Relaxed structures: P63/mmc MoS2(0001) on P-3m1 BaMg2Sb2(0001)

9 cells of MoS2(0001) on 4 of BaMg2Sb2(0001), with [2-1-10] along [11-20]; the film is strained by +0.3% and +0.3% in the plane and +0.4% along its normal. The learned potential PET-MAD placed the film on the substrate, for up to three pairs of terminations. DFT then relaxed up to 6 Å on each side of the interface, with the rest of the substrate held and the rest of the film rigid, and the same atoms of each slab alone.

The interface (12 Ba, 24 Mg, 36 Mo, 72 S and 24 Sb atoms), relaxed in r2SCAN+rVV10:
168
Lattice="9.5518 0 0 -4.7759 8.2721 0 0 0 60.48" pbc="T T F"
Mg 2.383 1.381 7.047
Mg 7.159 1.381 7.047
Mg -0.004 5.517 7.047
Mg 4.771 5.517 7.047
Sb -0.002 2.758 7.58
Sb 4.774 2.758 7.58
Sb -2.39 6.894 7.58
Sb 2.386 6.894 7.58
Ba 0.001 0.003 9.885
Ba 4.777 0.003 9.885
Ba -2.387 4.139 9.885
Ba 2.389 4.139 9.885
Sb 2.388 1.379 12.067
Sb 7.164 1.379 12.067
Sb 0 5.515 12.067
Sb 4.776 5.515 12.067
Mg 0 2.757 12.945
Mg 4.776 2.757 12.945
Mg -2.388 6.893 12.945
Mg 2.388 6.893 12.945
Mg 2.388 1.379 14.963
Mg 7.164 1.379 14.963
Mg 0 5.515 14.963
Mg 4.776 5.515 14.963
Sb 0 2.757 15.84
Sb 4.776 2.757 15.84
Sb -2.388 6.893 15.84
Sb 2.388 6.893 15.84
Ba 0 0 18.028
Ba 4.776 0 18.028
Ba -2.388 4.136 18.028
Ba 2.388 4.136 18.028
Sb 2.388 1.379 20.216
Sb 7.164 1.379 20.216
Sb 0 5.515 20.216
Sb 4.776 5.515 20.216
Mg 0 2.757 21.094
Mg 4.776 2.757 21.094
Mg -2.388 6.893 21.094
Mg 2.388 6.893 21.094
Mg 2.388 1.379 23.112
Mg 7.164 1.379 23.112
Mg 0 5.515 23.112
Mg 4.776 5.515 23.112
Sb 0 2.757 23.989
Sb 4.776 2.757 23.989
Sb -2.388 6.893 23.989
Sb 2.388 6.893 23.989
Ba 2.389 4.134 26.212
Ba -2.386 4.151 26.18
Ba -4.76 8.261 26.179
Ba -0.014 8.26 26.18
Sb 7.165 1.374 28.297
Sb 2.388 1.367 28.456
Sb -0.012 5.517 28.47
Sb 4.783 5.515 28.459
Mg -0.052 2.722 29.138
Mg 4.832 2.721 29.137
Mg 2.389 6.948 29.138
Mg -2.393 6.894 29.219
S -0.729 2.274 31.785
S 5.564 2.274 31.787
S -2.358 5.012 31.805
S 0.851 4.995 31.85
S 2.418 7.725 31.784
S -3.945 7.764 31.803
S -0.769 7.766 31.805
S 2.42 2.279 31.853
S 3.988 4.994 31.852
Mo 7.194 1.333 33.312
Mo 0.839 1.334 33.375
Mo 3.999 1.334 33.378
Mo -0.758 4.1 33.375
Mo 2.419 4.09 33.446
Mo 5.596 4.1 33.378
Mo -2.357 6.847 33.367
Mo 0.821 6.836 33.374
Mo 4.016 6.836 33.374
S -0.782 2.242 34.895
S 5.62 2.241 34.898
S -2.356 5.011 34.925
S -3.948 7.765 34.923
S -0.767 7.764 34.925
S 2.419 7.786 34.894
S 2.418 2.231 34.963
S 0.809 5.019 34.961
S 4.028 5.02 34.962
S 0.83 1.337 38.041
S 4.014 1.337 38.041
S 7.198 1.337 38.041
S -0.761 4.094 38.041
S 2.422 4.094 38.041
S 5.606 4.094 38.041
S -2.353 6.851 38.041
S 0.83 6.851 38.041
S 4.014 6.851 38.041
Mo -0.762 2.256 39.595
Mo 2.422 2.256 39.595
Mo 5.606 2.256 39.595
Mo -2.353 5.013 39.595
Mo 0.83 5.013 39.595
Mo 4.014 5.013 39.595
Mo -3.946 7.771 39.595
Mo -0.762 7.771 39.595
Mo 2.422 7.771 39.595
S 0.83 1.337 41.149
S 4.014 1.337 41.149
S 7.198 1.337 41.149
S -0.762 4.094 41.149
S 2.422 4.094 41.149
S 5.606 4.094 41.149
S -2.354 6.851 41.149
S 0.83 6.851 41.149
S 4.014 6.851 41.149
S -0.76 2.255 44.267
S 2.424 2.255 44.267
S 5.607 2.255 44.267
S -2.352 5.013 44.267
S 0.832 5.013 44.267
S 4.016 5.013 44.267
S -3.944 7.77 44.267
S -0.76 7.77 44.267
S 2.424 7.77 44.267
Mo 0.832 1.336 45.822
Mo 4.016 1.336 45.822
Mo 7.199 1.336 45.822
Mo -0.76 4.094 45.822
Mo 2.424 4.094 45.822
Mo 5.607 4.094 45.822
Mo -2.352 6.851 45.822
Mo 0.832 6.851 45.822
Mo 4.016 6.851 45.822
S -0.76 2.255 47.376
S 2.424 2.255 47.376
S 5.607 2.255 47.376
S -2.352 5.013 47.376
S 0.832 5.013 47.376
S 4.016 5.013 47.376
S -3.944 7.77 47.376
S -0.76 7.77 47.376
S 2.424 7.77 47.376
S 0.83 1.338 50.423
S 4.013 1.338 50.423
S 7.197 1.338 50.423
S -0.762 4.095 50.423
S 2.421 4.095 50.423
S 5.605 4.095 50.423
S -2.354 6.853 50.423
S 0.83 6.853 50.423
S 4.014 6.853 50.423
Mo -0.762 2.255 51.977
Mo 2.421 2.255 51.977
Mo 5.605 2.255 51.977
Mo -2.354 5.013 51.977
Mo 0.829 5.013 51.977
Mo 4.013 5.013 51.977
Mo -3.946 7.77 51.977
Mo -0.762 7.77 51.977
Mo 2.421 7.77 51.977
S 0.83 1.337 53.53
S 4.014 1.337 53.53
S 7.198 1.337 53.53
S -0.762 4.095 53.53
S 2.422 4.095 53.53
S 5.606 4.095 53.53
S -2.353 6.852 53.53
S 0.83 6.852 53.53
S 4.014 6.852 53.53

The strained slab of P63/mmc MoS2(0001) alone (36 Mo and 72 S atoms), relaxed in r2SCAN+rVV10:
108
Lattice="9.5518 0 0 -4.7759 8.2721 0 0 0 35.84" pbc="T T F"
S -0.758 2.253 7.099
S 2.425 2.253 7.098
S 5.609 2.253 7.099
S -2.35 5.01 7.098
S 0.834 5.01 7.098
S 4.018 5.01 7.098
S -3.942 7.768 7.099
S -0.758 7.768 7.099
S 2.426 7.768 7.099
Mo 0.833 1.333 8.651
Mo 4.017 1.333 8.651
Mo 7.201 1.333 8.651
Mo -0.758 4.09 8.651
Mo 2.425 4.091 8.651
Mo 5.609 4.09 8.651
Mo -2.351 6.848 8.651
Mo 0.833 6.848 8.651
Mo 4.017 6.848 8.651
S -0.758 2.254 10.205
S 2.426 2.254 10.204
S 5.61 2.253 10.204
S -2.35 5.011 10.205
S 0.834 5.011 10.204
S 4.018 5.011 10.204
S -3.942 7.768 10.204
S -0.758 7.768 10.205
S 2.426 7.769 10.205
S 0.833 1.332 13.253
S 4.017 1.332 13.253
S 7.201 1.332 13.253
S -0.759 4.089 13.253
S 2.425 4.089 13.253
S 5.609 4.089 13.253
S -2.351 6.847 13.253
S 0.833 6.847 13.253
S 4.017 6.847 13.253
Mo -0.759 2.251 14.807
Mo 2.425 2.251 14.807
Mo 5.608 2.251 14.807
Mo -2.351 5.008 14.807
Mo 0.833 5.008 14.807
Mo 4.017 5.008 14.807
Mo -3.943 7.766 14.807
Mo -0.759 7.766 14.807
Mo 2.425 7.766 14.807
S 0.833 1.332 16.361
S 4.016 1.332 16.361
S 7.2 1.332 16.361
S -0.759 4.089 16.361
S 2.425 4.089 16.361
S 5.609 4.089 16.361
S -2.351 6.847 16.361
S 0.833 6.847 16.361
S 4.016 6.847 16.361
S -0.758 2.251 19.479
S 2.426 2.251 19.479
S 5.61 2.251 19.479
S -2.35 5.008 19.479
S 0.834 5.008 19.479
S 4.018 5.008 19.479
S -3.942 7.765 19.479
S -0.758 7.765 19.479
S 2.426 7.765 19.479
Mo 0.834 1.331 21.033
Mo 4.018 1.331 21.033
Mo 7.202 1.331 21.033
Mo -0.758 4.089 21.033
Mo 2.426 4.089 21.033
Mo 5.61 4.089 21.033
Mo -2.35 6.846 21.033
Mo 0.834 6.846 21.033
Mo 4.018 6.846 21.033
S -0.758 2.251 22.587
S 2.426 2.251 22.587
S 5.61 2.251 22.587
S -2.35 5.008 22.587
S 0.834 5.008 22.587
S 4.018 5.008 22.587
S -3.942 7.765 22.587
S -0.758 7.765 22.587
S 2.426 7.765 22.587
S 0.832 1.333 25.635
S 4.016 1.333 25.635
S 7.2 1.333 25.635
S -0.76 4.09 25.635
S 2.424 4.09 25.635
S 5.608 4.09 25.635
S -2.352 6.848 25.635
S 0.832 6.848 25.635
S 4.016 6.848 25.635
Mo -0.76 2.251 27.189
Mo 2.424 2.251 27.189
Mo 5.607 2.251 27.189
Mo -2.352 5.008 27.189
Mo 0.832 5.008 27.189
Mo 4.016 5.008 27.189
Mo -3.944 7.765 27.189
Mo -0.76 7.765 27.189
Mo 2.424 7.765 27.189
S 0.833 1.333 28.742
S 4.016 1.333 28.742
S 7.2 1.333 28.742
S -0.759 4.09 28.742
S 2.425 4.09 28.742
S 5.608 4.09 28.742
S -2.351 6.847 28.742
S 0.833 6.847 28.742
S 4.016 6.847 28.742
